Relaxed surfaces of YCuS2 (P21/c)

Miller indices refer to the conventional cell with roughly a = 6.4 Å, b = 7.0 Å, c = 6.7 Å, beta = 98.3°. A slab's termination, or an adsorbate's site, needn't be the most stable one. Unless it was free, the lattice is the bulk crystal's, which may come from another functional.

A (102) slab (16 Cu, 32 S and 16 Y atoms), relaxed in r2SCAN:
64
Lattice="6.9896 0 0 0 15.1775 0 0 0 25.4207" pbc="T T F"
S 4.302 4.242 8.043
S 6.182 11.831 8.043
S 5.206 0.366 8.104
S 5.278 7.955 8.104
S 1.815 1.235 8.436
Y 6.525 2.667 8.4
Cu 5.908 5.821 8.403
S 1.679 8.824 8.436
Y 3.96 10.256 8.4
Cu 4.576 13.409 8.403
S 0.9 4.986 8.938
S 2.595 12.575 8.938
Y 3.134 6.614 9.146
Y 0.361 14.202 9.146
Cu 2.459 3.302 9.174
Cu 1.036 10.891 9.174
Cu 4.544 4.021 10.392
Cu 5.94 11.61 10.392
Y 3.747 0.816 10.457
Y 6.738 8.405 10.457
S 6.091 2.368 10.984
S 4.394 9.957 10.984
S 5.122 6.176 11.128
S 5.363 13.765 11.128
S 1.893 7.04 11.513
S 1.602 14.628 11.513
S 2.691 3.14 11.633
S 0.804 10.729 11.633
Y 0.405 4.724 11.828
Y 3.09 12.313 11.828
Cu 1.074 1.592 12.08
Cu 2.42 9.181 12.08
Cu 5.915 2.122 13.341
Cu 4.569 9.711 13.341
Y 3.899 6.579 13.593
Y 6.585 14.168 13.593
S 4.298 0.575 13.787
S 6.186 8.163 13.787
S 5.387 4.264 13.907
S 5.097 11.852 13.907
S 1.627 5.127 14.293
S 1.868 12.716 14.293
S 0.899 1.347 14.437
S 2.596 8.935 14.437
Y 3.243 2.898 14.963
Cu 1.05 7.282 15.028
Y 0.252 10.487 14.963
Cu 2.445 14.871 15.028
Cu 4.531 0.412 16.247
Cu 5.953 8.001 16.247
Y 6.629 4.69 16.275
Y 3.855 12.278 16.275
S 4.395 6.317 16.482
S 6.089 13.906 16.482
Y 0.465 1.048 17.02
S 5.174 2.479 16.985
Cu 2.413 5.483 17.018
Y 3.03 8.636 17.02
S 5.31 10.068 16.985
Cu 1.082 13.071 17.018
S 1.784 3.348 17.317
S 1.711 10.937 17.317
S 0.807 7.061 17.378
S 2.688 14.65 17.378

A (11-1) slab (12 Cu, 24 S and 12 Y atoms), relaxed in r2SCAN:
48
Lattice="8.6466 0 0 -4.0623 8.5474 0 0 0 26.7537" pbc="T T F"
S 0.443 5.679 7.567
S 4.164 4.613 8.032
S -1.708 8.528 8.528
S 6.999 2.696 8.56
Cu 0.287 3.768 8.623
Cu 0.355 7.603 8.606
Y -2.098 5.65 8.7
Y 4.3 2.174 9.168
Y -0.004 0.889 9.736
Y 2.316 5.676 9.727
S 1.824 2.98 10.003
S 1.753 8.464 10.063
S 4.681 6.84 10.572
Cu -1.158 7.769 10.669
Cu 6.942 3.275 10.798
S -0.716 5.483 11.078
S 4.714 3.033 11.7
Cu 5.725 5.212 11.823
Cu 4.753 0.66 11.987
S -0.531 1.812 12.17
S 2.457 0.2 12.65
Y 1.929 2.97 12.744
S 2.337 5.654 12.721
Y 4.173 7.732 13.173
Y -0.111 6.584 13.581
S 5.787 0.114 14.033
Y 6.196 2.798 14.009
S 5.667 5.568 14.104
S 0.009 3.956 14.584
Cu 3.371 5.108 14.766
Cu 2.4 0.556 14.931
S 3.411 2.735 15.054
S 0.195 0.285 15.676
Cu 1.183 2.494 15.956
Cu 5.22 6.546 16.085
S -0.618 7.476 16.181
S 2.309 5.852 16.691
S 6.3 2.789 16.751
Y 5.809 0.092 17.026
Y -0.518 4.88 17.018
Y 3.824 3.595 17.585
Y 1.576 0.118 18.053
Cu -0.809 2.001 18.131
Cu 3.708 6.712 18.148
S 1.126 3.073 18.194
S 5.77 5.787 18.225
S 3.961 1.155 18.722
S 7.682 0.089 19.187

A (011) slab (12 Cu, 24 S and 12 Y atoms), relaxed in r2SCAN:
48
Lattice="6.38 0 0 -0.8745 9.6596 0 0 0 28.795" pbc="T T F"
S 0.1 9.591 7.824
S 3.981 1.665 7.99
Cu 6.169 1.76 8.242
S 2.805 6.439 8.183
Y 4.505 4.308 8.58
Cu 0.988 7.767 8.745
S 0.688 3.635 9.044
Y 4.223 8.714 8.954
Y 2.17 1.36 10.052
S 5.69 6.673 10.058
Y 1.792 5.704 10.745
S 3.651 3.597 10.909
S 2.231 8.534 10.874
Cu 5.936 3.111 10.974
S 6.032 0.684 11.201
Cu 0.023 8.462 11.545
Cu 5.446 6.319 12.404
S 0.316 4.415 12.797
Cu 0.521 1.997 12.994
S 3.241 6.189 13.042
S 2.719 1.39 13.092
Y 3.704 9.001 13.222
Y 4.171 3.659 13.724
S -0.137 8.066 13.902
S 5.643 1.594 14.893
Y 1.335 6 15.071
Y 1.801 0.659 15.573
S 2.786 8.269 15.703
S 2.265 3.471 15.753
Cu 4.985 7.663 15.801
S 5.189 5.245 15.998
Cu 0.06 3.341 16.391
Cu 5.482 1.198 17.25
S -0.526 8.976 17.594
Cu -0.43 6.549 17.821
S 3.275 1.126 17.921
S 1.854 6.063 17.886
Y 3.714 3.955 18.05
S -0.185 2.986 18.737
Y 3.335 8.3 18.743
Y 1.282 0.946 19.842
S 4.817 6.024 19.751
Cu 4.517 1.892 20.05
Y 1.001 5.351 20.215
S 2.701 3.221 20.612
Cu -0.664 7.9 20.553
S 1.524 7.995 20.805
S 5.406 0.069 20.971
